Relaxed crystal structures

CsSnSbTe3 (P3m1), relaxed in r2SCAN+rVV10:
{"group": "P3m1", "cell": {"a": 4.471, "c": 12.677}, "sites": [["Cs", "1a", 0, 0, 0.4937], ["Sn", "1c", "2/3", "1/3", 0.8382], ["Sb", "1b", "1/3", "2/3", 0.1393], ["Te", "1a", 0, 0, 0.0032], ["Te", "1c", "2/3", "1/3", 0.2745], ["Te", "1b", "1/3", "2/3", 0.7096]]}
